Relaxed point defects in Hf3ZrO8 (P-1)

Each is one defect in a periodic cell, named by the atoms that it adds and removes. Nearby atoms may have rearranged, and its site needn't be the most stable one. Unless it was free, the lattice is the bulk crystal's, which may come from another functional.

One interstitial Cl atom (ClHf24O64Zr8, charge -1), loosely relaxed in r2SCAN:
97
Lattice="1.7794 10.4583 -0.0022 -9.3587 5.2644 0.0025 -0.8717 -5.2199 10.3862" pbc="T T T"
Hf -5.579 4.184 0.23
Hf -0.465 4.151 0.23
Hf -4.54 9.444 0.203
Hf 0.45 9.37 0.234
O -2.083 0.78 0.933
O -1.221 6.035 0.888
O -6.31 6.092 0.937
O -5.453 11.2 0.873
O -3.526 7.742 1.22
O -7.796 12.988 1.23
O -4.453 2.499 1.291
O -4.011 5.142 1.33
O -9.116 5.153 1.335
O -8.806 7.734 1.326
O -8.303 10.427 1.405
O -3.076 10.377 1.351
O -6.768 3.39 1.678
O -1.68 3.419 1.704
O -0.741 8.634 1.721
O -5.58 8.79 2.067
Hf -0.913 1.528 2.409
Hf -5.103 6.806 2.422
Hf -0.011 6.76 2.386
Hf -4.246 11.978 2.377
Zr -8.472 3.743 2.806
Zr -3.352 3.734 2.832
Zr -2.464 8.931 2.849
Zr -7.531 8.998 2.842
O -2.617 1.834 3.519
O -1.717 7.023 3.511
O -6.848 7.058 3.464
O -5.963 12.259 3.457
O -0.252 0.138 3.873
O -4.967 2.732 3.933
O -4.472 5.374 3.881
O 0.65 5.374 3.901
O 1.08 7.971 3.917
O -3.595 10.58 3.866
O 0.201 2.744 3.972
O -3.992 7.935 4.03
O -7.27 4.486 4.285
O -1.252 9.678 4.31
O -2.151 4.44 4.354
O -6.457 9.645 4.435
Hf -3.808 1.092 4.979
Hf -8.029 6.373 4.97
Hf -7.127 11.591 4.99
Hf -2.913 6.323 5.053
Hf -1.331 -1.073 5.412
Hf -5.556 4.156 5.39
Hf -0.42 4.171 5.425
Hf -4.7 9.327 5.463
O -7.167 0.783 6.002
O -6.323 6.068 6.047
O -2.089 0.802 6.08
O -1.198 6.034 6.11
O -4.402 2.496 6.437
O -9.545 2.595 6.411
O -4.885 -0.149 6.524
O -9.114 5.172 6.51
O -3.584 7.692 6.541
O -8.625 7.794 6.48
O -8.217 10.434 6.547
O -4.025 5.074 6.555
O -6.779 3.351 6.749
O -2.545 -1.792 6.882
O -1.615 3.432 6.904
O -5.893 8.663 6.952
Zr -6.019 1.508 7.531
Zr -0.872 1.539 7.567
Zr 0.041 6.81 7.587
Zr -5.319 6.688 7.713
Hf -8.361 3.792 7.936
Hf -4.254 -1.533 8.02
Hf -3.304 3.731 8.011
Hf -7.564 9.088 8.069
O -7.833 1.743 8.434
O -2.592 1.85 8.683
O -6.864 5.118 8.678
O -1.678 7.093 8.708
O -6.713 7.475 8.987
O -0.713 -2.447 9.105
O -5.342 0.147 9.059
O -0.167 0.138 9.086
O -4.91 2.795 9.102
O 0.224 2.773 9.11
O -4.329 5.384 9.131
O 0.666 5.383 9.095
O -3.989 8.012 9.191
O -3.025 -0.767 9.49
O -8.109 -0.6 9.511
O -2.093 4.455 9.498
Hf -7.975 6.399 10.104
Hf -3.778 1.105 10.16
Hf -8.888 1.191 10.176
Hf -2.834 6.381 10.193
Cl -7.728 3.472 10.327

One interstitial Cl atom (ClHf24O64Zr8, atomic moments summing to 0.9 μB), loosely relaxed in r2SCAN:
97
Lattice="1.7794 10.4583 -0.0022 -9.3587 5.2644 0.0025 -0.8717 -5.2199 10.3862" pbc="T T T"
Hf -5.565 4.183 0.242
Hf -0.458 4.151 0.234
Hf 0.441 9.383 0.231
Hf -4.539 9.457 0.227
O -2.078 0.804 0.912
O -1.201 6.042 0.886
O -6.317 6.074 0.923
O -5.45 11.242 0.868
O -3.527 7.753 1.234
O -4.454 2.518 1.274
O -9.125 5.157 1.337
O -4.001 5.158 1.343
O -8.774 7.735 1.307
O -3.074 10.394 1.346
O -7.796 13.006 1.25
O -8.268 10.431 1.384
O -6.751 3.419 1.717
O -1.658 3.428 1.717
O -0.736 8.647 1.726
O -5.605 8.794 2.056
Hf -0.907 1.538 2.406
Hf -5.106 6.806 2.425
Hf -0.005 6.765 2.389
Hf -4.252 12.002 2.381
Zr -3.353 3.738 2.833
Zr -8.468 3.755 2.822
Zr -2.457 8.944 2.838
Zr -7.538 8.997 2.854
O -5.974 12.266 3.448
O -2.618 1.832 3.504
O -1.709 7.033 3.495
O -6.842 7.055 3.481
O -0.246 0.143 3.877
O -4.961 2.745 3.945
O -4.479 5.379 3.889
O 0.65 5.369 3.888
O 1.077 7.974 3.927
O -3.591 10.596 3.861
O 0.205 2.741 3.971
O -3.993 7.947 4.008
O -2.149 4.443 4.347
O -7.275 4.477 4.328
O -1.267 9.688 4.322
O -6.447 9.657 4.434
Hf -3.807 1.12 4.983
Hf -2.891 6.329 5.009
Hf -8.02 6.368 4.985
Hf -7.128 11.589 4.982
Hf -1.348 -1.063 5.398
Hf -5.561 4.167 5.419
Hf -0.423 4.161 5.422
Hf -4.669 9.387 5.42
O -7.14 0.84 5.963
O -2.083 0.824 6.071
O -1.188 6.04 6.085
O -6.318 6.066 6.101
O -4.41 2.537 6.446
O -9.562 2.576 6.415
O -4.871 -0.106 6.533
O -9.122 5.154 6.523
O -3.53 7.746 6.493
O -8.632 7.786 6.478
O -8.213 10.407 6.541
O -3.996 5.126 6.552
O -6.79 3.389 6.83
O -2.525 -1.777 6.899
O -1.609 3.444 6.918
O -5.836 8.728 6.948
Zr -6.03 1.519 7.547
Zr -0.881 1.538 7.575
Zr -5.116 6.797 7.603
Zr 0.013 6.775 7.585
Hf -8.49 3.703 7.903
Hf -4.221 -1.49 8.023
Hf -3.311 3.737 8.014
Hf -7.557 9.031 8.029
O -7.879 1.646 8.411
O -2.594 1.854 8.685
O -1.703 7.09 8.684
O -6.777 7.232 8.763
O -6.948 4.925 8.942
O -0.734 -2.478 9.104
O -0.164 0.114 9.085
O -5.344 0.159 9.074
O -4.903 2.804 9.12
O 0.23 2.761 9.137
O 0.658 5.347 9.076
O -4.371 5.406 9.101
O -3.99 8.03 9.164
O -3.02 -0.76 9.504
O -2.119 4.463 9.512
O -6.378 9.715 9.557
Hf -8.905 1.121 10.173
Hf -3.776 1.121 10.175
Hf -8.028 6.437 10.159
Hf -2.844 6.385 10.19
Cl -7.703 3.4 10.298

One interstitial Cl atom (ClHf48O128Zr16, charge +1), relaxed in r2SCAN:
193
Lattice="-8.469 10.4936 0.0014 -10.2303 0.0445 10.3886 10.2664 -0.026 10.3815" pbc="T T T"
O -8.313 10.324 1.239
O -4.007 5.128 1.311
O -6.043 8.333 1.339
O -1.612 3.395 1.707
Hf -5.134 6.736 2.319
Hf -0.901 1.501 2.365
Zr -7.702 8.817 2.686
Zr -3.338 3.716 2.812
O -2.59 1.812 3.484
O -6.807 7.102 3.503
O -0.185 0.105 3.836
O -4.92 2.743 3.937
O 0.207 2.724 3.937
O -4.47 5.376 3.857
O -9.189 7.97 3.922
O -4.049 8.021 3.916
O -7.256 4.471 4.297
O -2.143 4.453 4.31
O -11.494 9.712 4.315
O -6.297 9.745 4.27
Hf -3.787 1.107 4.976
Hf 1.343 1.162 5.028
Hf -8.014 6.344 4.974
Hf -2.899 6.34 4.956
Hf -5.555 4.163 5.407
Hf -0.45 4.165 5.417
Hf -9.779 9.427 5.398
Hf -4.58 9.397 5.469
O 3.027 0.725 6.145
O -2.061 0.815 6.052
O -6.312 6.041 6.066
O -1.193 6.043 6.063
O -8.64 7.786 6.426
O -3.511 7.759 6.439
O -4.417 2.527 6.452
O 0.698 2.522 6.457
O -3.98 5.129 6.518
O 1.14 5.117 6.513
O -9.084 5.157 6.525
O -13.33 10.397 6.533
O -8.199 10.385 6.51
O -3.052 10.363 6.55
O -1.63 3.445 6.908
O 3.474 3.408 6.85
O -6.743 3.463 6.909
O -10.959 8.726 6.909
O -5.867 8.66 6.854
O -0.724 8.673 6.908
Zr -0.895 1.531 7.581
Zr 4.249 1.52 7.573
Zr -6.002 1.554 7.581
Zr -10.221 6.806 7.571
Zr -5.12 6.769 7.563
Zr 0.012 6.764 7.569
Hf -3.339 3.726 8.013
Hf 1.797 3.716 8.002
Hf -8.438 3.762 8.019
Hf -2.432 8.948 8.016
Hf -12.665 9 8.002
Hf -7.557 8.976 8.001
O -2.614 1.836 8.68
O -7.711 1.896 8.724
O 2.536 1.851 8.69
O -11.943 7.116 8.679
O -6.829 7.097 8.677
O -1.7 7.075 8.687
O -5.346 0.133 9.075
O -0.214 0.122 9.052
O 4.901 0.102 9.061
O 5.359 2.731 9.117
O -10.03 2.793 9.139
O 0.227 2.753 9.12
O 0.69 5.349 9.058
O -9.565 5.389 9.068
O -4.459 5.362 9.061
O -14.236 8.03 9.124
O -9.121 8.024 9.13
O -4.008 7.993 9.119
O 1.131 7.976 9.132
O -4.899 2.765 9.158
O -16.592 9.809 9.427
O 3.019 4.442 9.451
O -12.366 4.495 9.499
O -7.246 4.494 9.497
O -2.14 4.451 9.489
O -11.497 9.725 9.508
O -6.359 9.706 9.47
O -1.265 9.695 9.484
Hf -8.995 1.138 10.105
Hf -3.783 1.105 10.188
Hf 1.355 1.091 10.163
Hf 6.463 1.083 10.16
Hf -2.9 6.337 10.163
Hf 2.261 6.289 10.165
Hf -13.113 6.366 10.17
Hf -8.006 6.367 10.179
Hf -14.91 9.362 10.545
Hf -0.425 4.142 10.579
Hf 4.696 4.094 10.603
Hf -10.669 4.19 10.619
Hf -5.555 4.183 10.604
Hf -9.782 9.42 10.598
Hf -4.661 9.397 10.589
Hf 0.407 9.355 10.568
O -7.267 0.802 11.297
O -2.08 0.807 11.285
O 3.046 0.768 11.272
O 8.155 0.767 11.267
O -6.317 6.05 11.303
O -1.209 6.017 11.268
O -11.43 6.066 11.289
O 3.867 5.842 11.363
O 0.696 2.478 11.626
O 5.819 2.469 11.633
O -3.544 7.744 11.63
O 1.518 7.657 11.637
O -13.798 7.781 11.642
O -8.672 7.764 11.641
O -9.541 2.485 11.66
O -4.398 2.538 11.663
O 1.109 5.095 11.702
O -9.115 5.165 11.717
O -3.992 5.155 11.707
O -13.407 10.435 11.737
O -8.228 10.391 11.7
O -3.103 10.37 11.707
O 3.498 3.332 12.062
O -6.749 3.399 12.075
O -1.575 3.423 12.091
O -0.73 8.627 12.086
O -10.969 8.684 12.087
O -5.84 8.672 12.079
Hf -0.86 1.533 12.757
Hf 4.244 1.5 12.754
Hf -0.041 6.713 12.756
Hf -10.233 6.811 12.764
Hf -5.105 6.803 12.767
Hf -5.859 1.719 12.908
Cl -7.663 0.06 12.955
Zr 1.802 3.699 13.189
Zr -3.253 3.795 13.2
Zr -12.669 9.027 13.211
Zr -7.547 9.001 13.202
Zr -2.443 8.968 13.2
Zr -8.438 3.791 13.26
O -2.558 1.845 13.868
O 2.55 1.798 13.872
O -1.713 7.046 13.862
O -11.944 7.102 13.866
O -6.788 7.143 13.892
O -0.214 0.143 14.247
O 0.673 5.359 14.247
O 4.91 0.123 14.254
O -5.266 0.219 14.336
O -7.507 2.182 14.251
O 0.221 2.737 14.329
O -4.833 2.828 14.323
O -9.58 5.413 14.264
O -4.427 5.422 14.253
O -9.144 8.012 14.327
O -4.019 8.004 14.333
O -7.172 4.654 14.618
O -2.097 4.476 14.717
O -11.458 9.727 14.711
O -6.352 9.724 14.707
Hf -3.706 1.146 15.389
Hf 1.361 1.104 15.365
Hf -7.998 6.408 15.353
Hf -2.875 6.362 15.376
Hf -5.554 4.218 15.801
Hf -0.393 4.168 15.802
Hf -9.756 9.421 15.804
Hf -4.649 9.414 15.801
O -2.025 0.816 16.456
O 3.07 0.807 16.469
O -6.308 6.073 16.492
O -1.149 6.063 16.453
O -4.4 2.549 16.831
O 0.738 2.534 16.841
O -8.628 7.796 16.845
O -3.497 7.774 16.841
O -3.966 5.144 16.908
O -8.178 10.391 16.904
O -1.604 3.461 17.281
O -5.839 8.685 17.279
Zr -0.862 1.558 17.943
Zr -5.089 6.789 17.961
Hf -3.304 3.742 18.396
Hf -7.54 8.985 18.389
O -2.581 1.862 19.058
O -6.778 7.128 19.117
O -0.231 0.128 19.412
O -4.419 5.377 19.454

One interstitial Cl atom (ClHf48O128Zr16, charge +3), relaxed in r2SCAN:
193
Lattice="-8.469 10.4936 0.0014 -10.2303 0.0445 10.3886 10.2664 -0.026 10.3815" pbc="T T T"
O -4.007 5.147 1.329
O -8.256 10.364 1.317
O -1.607 3.402 1.735
O -5.848 8.677 1.714
Hf -0.969 1.456 2.373
Hf -5.13 6.783 2.376
Zr -3.359 3.732 2.813
Zr -7.582 8.958 2.812
O -2.645 1.786 3.459
O -6.831 7.057 3.482
O -0.246 0.102 3.862
O -4.935 2.759 3.945
O -4.474 5.388 3.87
O -4.027 7.983 3.943
O 0.091 2.678 3.974
O -9.165 7.975 3.954
O -2.162 4.436 4.338
O -7.271 4.457 4.33
O -6.378 9.692 4.322
O -11.487 9.713 4.352
Hf -3.787 1.116 4.997
Hf 1.329 1.057 4.997
Hf -8.02 6.348 4.979
Hf -2.905 6.34 4.981
Hf -0.478 4.149 5.439
Hf -5.559 4.175 5.412
Hf -9.776 9.408 5.425
Hf -4.673 9.393 5.417
O -2.056 0.82 6.066
O 3.05 0.79 6.06
O -1.174 6.039 6.069
O -6.307 6.064 6.075
O 0.711 2.519 6.443
O -3.529 7.763 6.449
O -4.409 2.534 6.45
O -9.087 5.137 6.528
O -3.974 5.139 6.54
O 1.165 5.118 6.503
O -8.642 7.775 6.464
O -13.341 10.398 6.533
O -8.2 10.372 6.535
O -3.086 10.368 6.516
O 3.499 3.43 6.848
O -1.616 3.441 6.927
O -6.736 3.457 6.916
O -10.98 8.712 6.914
O -5.859 8.687 6.917
O -0.729 8.681 6.901
Zr -6.01 1.54 7.558
Zr -0.871 1.521 7.582
Zr 4.248 1.517 7.559
Zr -10.246 6.802 7.561
Zr -5.116 6.791 7.567
Zr -0.001 6.774 7.596
Hf -8.445 3.732 8.004
Hf -3.312 3.718 7.988
Hf 1.806 3.701 8.013
Hf -12.687 8.996 8.016
Hf -7.559 8.973 8.023
Hf -2.442 8.97 8.001
O -2.595 1.841 8.686
O 2.536 1.833 8.667
O -7.718 1.859 8.679
O -11.972 7.109 8.669
O -6.825 7.091 8.733
O -1.71 7.082 8.66
O 4.903 0.106 9.05
O 0.678 5.341 9.045
O -9.588 5.375 9.044
O -5.333 0.15 9.073
O -0.212 0.11 9.069
O 0.241 2.75 9.13
O 5.352 2.738 9.115
O -4.884 2.763 9.107
O -4.461 5.361 9.081
O -9.145 8.006 9.144
O -4.002 7.995 9.137
O 1.12 7.978 9.129
O -14.265 8.051 9.139
O -10.011 2.78 9.151
O 2.999 4.435 9.483
O -12.409 4.502 9.506
O -7.245 4.481 9.517
O -2.136 4.46 9.493
O -11.499 9.718 9.514
O -6.36 9.708 9.5
O -1.253 9.68 9.492
O -16.604 9.752 9.516
Hf -2.839 6.342 10.149
Hf -8.104 6.362 10.119
Hf -8.896 1.116 10.169
Hf -3.772 1.106 10.176
Hf 1.36 1.098 10.166
Hf 6.461 1.083 10.157
Hf 2.246 6.316 10.171
Hf -13.159 6.399 10.173
Hf -5.476 4.156 10.472
Hf -0.414 4.148 10.592
Hf 4.7 4.14 10.594
Hf -10.739 4.177 10.574
Hf -9.802 9.42 10.599
Hf -4.649 9.429 10.58
Hf 0.466 9.371 10.577
Hf -14.9 9.453 10.613
O 8.159 0.763 11.249
O -2.075 0.802 11.283
O 3.053 0.789 11.275
O -7.183 0.898 11.296
O -1.162 6.044 11.26
O 3.948 6.024 11.267
O -11.45 6.086 11.265
O -6.354 6.062 11.345
O -4.509 2.547 11.623
O 0.683 2.484 11.634
O 5.822 2.492 11.624
O 1.592 7.707 11.632
O -13.785 7.796 11.642
O -3.437 7.788 11.61
O -9.596 2.484 11.659
O -9.195 5.12 11.676
O 1.138 5.112 11.703
O -4.001 5.191 11.709
O -8.652 7.719 11.651
O -13.346 10.427 11.736
O -8.22 10.375 11.707
O -3.094 10.398 11.71
O -1.612 3.42 12.078
O 3.522 3.401 12.09
O -6.786 3.559 12.119
O -5.795 8.625 12.097
O -10.94 8.672 12.113
O -0.667 8.668 12.111
Hf -5.983 1.537 12.816
Hf -0.873 1.539 12.758
Hf 4.258 1.528 12.762
Hf -10.263 6.783 12.753
Hf 0.036 6.755 12.762
Hf -4.823 6.905 12.793
Cl -6.773 5.25 12.991
Zr -8.747 3.622 13.172
Zr -3.286 3.749 13.212
Zr 1.809 3.705 13.199
Zr -12.68 8.992 13.207
Zr -7.57 8.998 13.151
Zr -2.353 9.031 13.2
O -2.597 1.83 13.849
O -1.696 7.055 13.84
O 2.539 1.781 13.857
O -7.746 1.883 13.866
O -6.753 6.953 13.851
O -11.927 7.081 13.882
O -0.222 0.12 14.227
O 0.672 5.353 14.244
O 4.918 0.135 14.255
O -5.35 0.171 14.255
O 0.211 2.716 14.325
O -4.92 2.791 14.317
O -9.567 5.355 14.257
O -4.366 5.424 14.289
O -9.072 7.967 14.344
O -3.979 8.024 14.303
O -7.191 4.466 14.631
O -2.102 4.44 14.721
O -6.373 9.63 14.689
O -11.481 9.724 14.703
Hf 1.35 1.081 15.349
Hf -3.75 1.112 15.363
Hf -2.812 6.359 15.385
Hf -8.074 6.379 15.494
Hf -0.384 4.138 15.8
Hf -9.774 9.431 15.797
Hf -4.646 9.418 15.799
Hf -5.436 4.174 15.854
O -2.042 0.826 16.435
O 3.064 0.79 16.431
O -1.13 6.042 16.441
O -6.297 6.059 16.433
O -4.373 2.549 16.826
O 0.745 2.507 16.83
O -3.509 7.777 16.818
O -3.939 5.148 16.93
O -8.636 7.791 16.86
O -8.196 10.374 16.9
O -1.582 3.458 17.305
O -5.836 8.707 17.294
Zr -0.854 1.541 17.954
Zr -5.096 6.805 17.967
Hf -3.296 3.734 18.408
Hf -7.533 8.996 18.411
O -2.573 1.856 19.063
O -6.817 7.11 19.059
O -0.187 0.125 19.439
O -4.44 5.388 19.446

One interstitial Cl atom (ClHf48O128Zr16, charge +2, atomic moments summing to 0.9 μB), relaxed in r2SCAN:
193
Lattice="-8.469 10.4936 0.0014 -10.2303 0.0445 10.3886 10.2664 -0.026 10.3815" pbc="T T T"
O -4.008 5.142 1.33
O -8.321 10.331 1.261
O -6.022 8.458 1.457
O -1.608 3.394 1.713
Hf -0.911 1.504 2.365
Hf -5.12 6.743 2.372
Zr -7.778 8.825 2.728
Zr -3.339 3.716 2.814
O -2.589 1.811 3.49
O -6.836 7.101 3.503
O -0.197 0.092 3.85
O -4.918 2.748 3.94
O 0.228 2.709 3.944
O -4.474 5.38 3.866
O -9.224 7.958 3.944
O -4.055 8.018 3.918
O -7.263 4.467 4.309
O -2.142 4.453 4.311
O -11.504 9.708 4.323
O -6.296 9.721 4.252
Hf -3.791 1.108 4.98
Hf -8.023 6.333 4.987
Hf -2.891 6.338 4.966
Hf 1.301 1.132 5.064
Hf -5.562 4.161 5.413
Hf -0.445 4.159 5.412
Hf -9.805 9.419 5.416
Hf -4.572 9.394 5.47
O 3.027 0.742 6.109
O -2.062 0.812 6.06
O -6.312 6.044 6.068
O -1.185 6.041 6.057
O -8.645 7.784 6.435
O -3.507 7.763 6.438
O -4.418 2.53 6.451
O 0.702 2.517 6.462
O -9.09 5.15 6.531
O -3.978 5.132 6.517
O 1.141 5.107 6.511
O -13.332 10.399 6.537
O -8.197 10.382 6.507
O -3.059 10.366 6.548
O -1.625 3.446 6.905
O 3.484 3.413 6.87
O -6.748 3.46 6.915
O -10.968 8.719 6.917
O -5.865 8.672 6.853
O -0.719 8.672 6.911
Zr -0.895 1.535 7.587
Zr 4.245 1.523 7.575
Zr -6.005 1.557 7.576
Zr -10.226 6.797 7.577
Zr -5.116 6.774 7.562
Zr 0.012 6.762 7.567
Hf -3.337 3.732 8.009
Hf 1.802 3.717 8.011
Hf -8.445 3.754 8.022
Hf -12.668 8.995 7.999
Hf -7.556 8.971 8.008
Hf -2.429 8.951 8.019
O -2.608 1.842 8.673
O 2.53 1.845 8.683
O -7.712 1.886 8.733
O -11.951 7.113 8.684
O -6.826 7.099 8.673
O -1.701 7.076 8.684
O -0.215 0.118 9.05
O -5.35 0.135 9.081
O 4.9 0.108 9.061
O 5.348 2.742 9.124
O -10.034 2.786 9.144
O -4.896 2.766 9.149
O 0.228 2.751 9.122
O 0.684 5.345 9.053
O -9.57 5.384 9.07
O -4.457 5.367 9.056
O -14.242 8.032 9.121
O -9.122 8.02 9.131
O -4.007 7.999 9.119
O 1.128 7.974 9.137
O -2.142 4.45 9.49
O 3.01 4.448 9.474
O -12.377 4.495 9.506
O -7.248 4.492 9.496
O -11.498 9.726 9.503
O -6.36 9.703 9.478
O -1.266 9.698 9.489
O -16.591 9.795 9.459
Hf -8.997 1.137 10.112
Hf -3.761 1.11 10.173
Hf 1.354 1.089 10.168
Hf 6.455 1.09 10.164
Hf -2.9 6.341 10.163
Hf 2.242 6.297 10.159
Hf -13.121 6.371 10.176
Hf -8.003 6.368 10.173
Hf -14.874 9.39 10.516
Hf -0.427 4.14 10.58
Hf 4.7 4.123 10.603
Hf -10.681 4.19 10.61
Hf -5.549 4.191 10.592
Hf -9.779 9.418 10.596
Hf -4.662 9.401 10.595
Hf 0.402 9.36 10.57
O -7.274 0.811 11.339
O -2.071 0.809 11.278
O 3.05 0.782 11.27
O 8.153 0.773 11.266
O -1.207 6.019 11.264
O 3.906 5.957 11.326
O -11.434 6.065 11.289
O -6.313 6.053 11.291
O -4.368 2.547 11.642
O 0.697 2.478 11.629
O 5.819 2.482 11.633
O -3.542 7.749 11.628
O 1.524 7.663 11.644
O -13.822 7.796 11.637
O -8.676 7.757 11.64
O -9.538 2.487 11.663
O 1.115 5.101 11.7
O -9.116 5.16 11.708
O -3.99 5.16 11.71
O -13.396 10.448 11.728
O -8.227 10.384 11.704
O -3.102 10.378 11.71
O -6.723 3.398 12.075
O -1.571 3.427 12.099
O 3.511 3.378 12.078
O -0.723 8.63 12.096
O -10.972 8.684 12.084
O -5.84 8.669 12.088
Hf -0.858 1.53 12.76
Hf 4.244 1.513 12.755
Hf -0.052 6.706 12.757
Hf -10.235 6.81 12.764
Hf -5.103 6.798 12.766
Hf -5.796 1.7 12.858
Cl -7.665 0.04 12.979
Zr 1.796 3.7 13.193
Zr -8.457 3.786 13.204
Zr -3.252 3.795 13.201
Zr -12.66 9.023 13.214
Zr -7.55 8.986 13.203
Zr -2.449 8.968 13.199
O -2.568 1.838 13.86
O 2.547 1.8 13.868
O -1.723 7.039 13.857
O -11.951 7.102 13.862
O -6.805 7.09 13.877
O -7.535 2.047 14.121
O -0.217 0.133 14.247
O -9.582 5.398 14.246
O 0.667 5.351 14.247
O 4.906 0.128 14.253
O -5.26 0.209 14.318
O 0.215 2.73 14.333
O -4.849 2.816 14.317
O -4.437 5.411 14.257
O -9.146 7.997 14.33
O -4.023 8.001 14.333
O -7.217 4.53 14.659
O -2.105 4.47 14.723
O -11.459 9.719 14.716
O -6.358 9.708 14.712
Hf -3.704 1.141 15.388
Hf 1.358 1.098 15.362
Hf -8.004 6.377 15.356
Hf -2.878 6.359 15.378
Hf -5.537 4.206 15.808
Hf -0.398 4.161 15.805
Hf -9.75 9.413 15.804
Hf -4.651 9.414 15.799
O -2.025 0.812 16.454
O 3.068 0.807 16.465
O -6.303 6.063 16.469
O -1.151 6.061 16.453
O -4.4 2.55 16.828
O 0.734 2.525 16.844
O -8.62 7.782 16.841
O -3.501 7.773 16.841
O -3.963 5.145 16.916
O -8.18 10.384 16.908
O -1.606 3.458 17.287
O -5.837 8.689 17.288
Zr -0.867 1.553 17.945
Zr -5.097 6.786 17.954
Hf -3.307 3.742 18.399
Hf -7.538 8.981 18.392
O -2.588 1.861 19.059
O -6.789 7.122 19.102
O -0.224 0.124 19.42
O -4.422 5.384 19.458

One interstitial Mg atom (Hf24MgO64Zr8, charge +2), loosely relaxed in r2SCAN:
97
Lattice="1.7794 10.4583 -0.0022 -9.3587 5.2644 0.0025 -0.8717 -5.2199 10.3862" pbc="T T T"
Hf -5.574 4.188 0.23
Hf -0.476 4.168 0.187
Hf -4.705 9.406 0.224
Hf 0.415 9.384 0.203
O -2.106 0.809 0.855
O -6.356 6.067 0.938
O -1.21 6.068 0.858
O -5.44 11.292 0.867
O -4.462 2.533 1.246
O -7.825 12.976 1.229
O -9.146 5.164 1.306
O -4.027 5.172 1.335
O -8.69 7.773 1.256
O -3.604 7.753 1.267
O -8.27 10.401 1.298
O -3.138 10.382 1.334
O -6.773 3.428 1.702
O -1.635 3.434 1.694
O -5.893 8.682 1.742
O -0.728 8.664 1.737
Hf -0.94 1.544 2.334
Hf -5.156 6.8 2.397
Hf -0.034 6.751 2.373
Hf -4.251 12.028 2.363
Zr -7.653 8.982 2.739
Zr -8.522 3.67 2.752
Zr -3.361 3.756 2.8
Zr -2.459 8.961 2.793
O -2.638 1.813 3.429
O -1.753 7.03 3.449
O -5.984 12.236 3.445
O -6.884 7.104 3.6
O -0.372 0.022 3.781
O 0.653 5.312 3.844
O 0.116 2.671 3.908
O -4.947 2.792 3.936
O -4.501 5.416 3.873
O 1.047 7.899 3.948
O -3.574 10.66 3.872
O -4.071 8.021 3.978
O -7.327 4.42 4.298
O -2.19 4.446 4.339
O -6.384 9.636 4.399
O -1.347 9.649 4.379
Hf -8.273 6.112 4.903
Hf -3.752 1.181 4.973
Hf -2.908 6.366 4.983
Hf -7.135 11.576 4.993
Hf -1.416 -1.148 5.408
Hf -5.568 4.21 5.398
Hf -0.467 4.158 5.378
Mg -6.704 8.025 5.398
Hf -4.461 9.556 5.417
O -2.019 0.848 5.992
O -7.151 0.888 6.045
O -1.17 6.063 6.032
O -6.338 6.154 6.015
O -8.535 7.772 6.331
O -4.407 2.596 6.432
O -9.559 2.522 6.456
O -9.151 5.105 6.494
O -3.999 5.18 6.534
O -3.504 7.821 6.455
O -8.21 10.349 6.528
O -4.794 -0.012 6.573
O -6.746 3.524 6.917
O -1.576 3.46 6.923
O -5.808 8.752 6.911
O -2.519 -1.772 6.953
Zr -0.901 1.546 7.57
Zr -5.995 1.612 7.595
Zr -5.077 6.787 7.626
Zr -0.01 6.753 7.581
Hf -4.226 -1.488 8.044
Hf -8.471 3.737 8.015
Hf -3.328 3.745 8
Hf -7.573 9.024 8.088
O -2.62 1.829 8.63
O -7.73 1.875 8.678
O -6.833 7.117 8.661
O -1.741 7.071 8.672
O -0.222 0.13 9.027
O -0.68 -2.476 9.143
O -5.369 0.159 9.078
O -4.886 2.793 9.138
O 0.225 2.765 9.104
O -4.463 5.371 9.07
O 0.666 5.356 9.065
O -4.032 8.008 9.139
O -3.055 -0.757 9.518
O -2.159 4.445 9.507
O -7.281 4.471 9.51
O -6.371 9.729 9.517
Hf -8.908 1.147 10.188
Hf -3.798 1.134 10.177
Hf -8.011 6.356 10.152
Hf -2.906 6.35 10.181
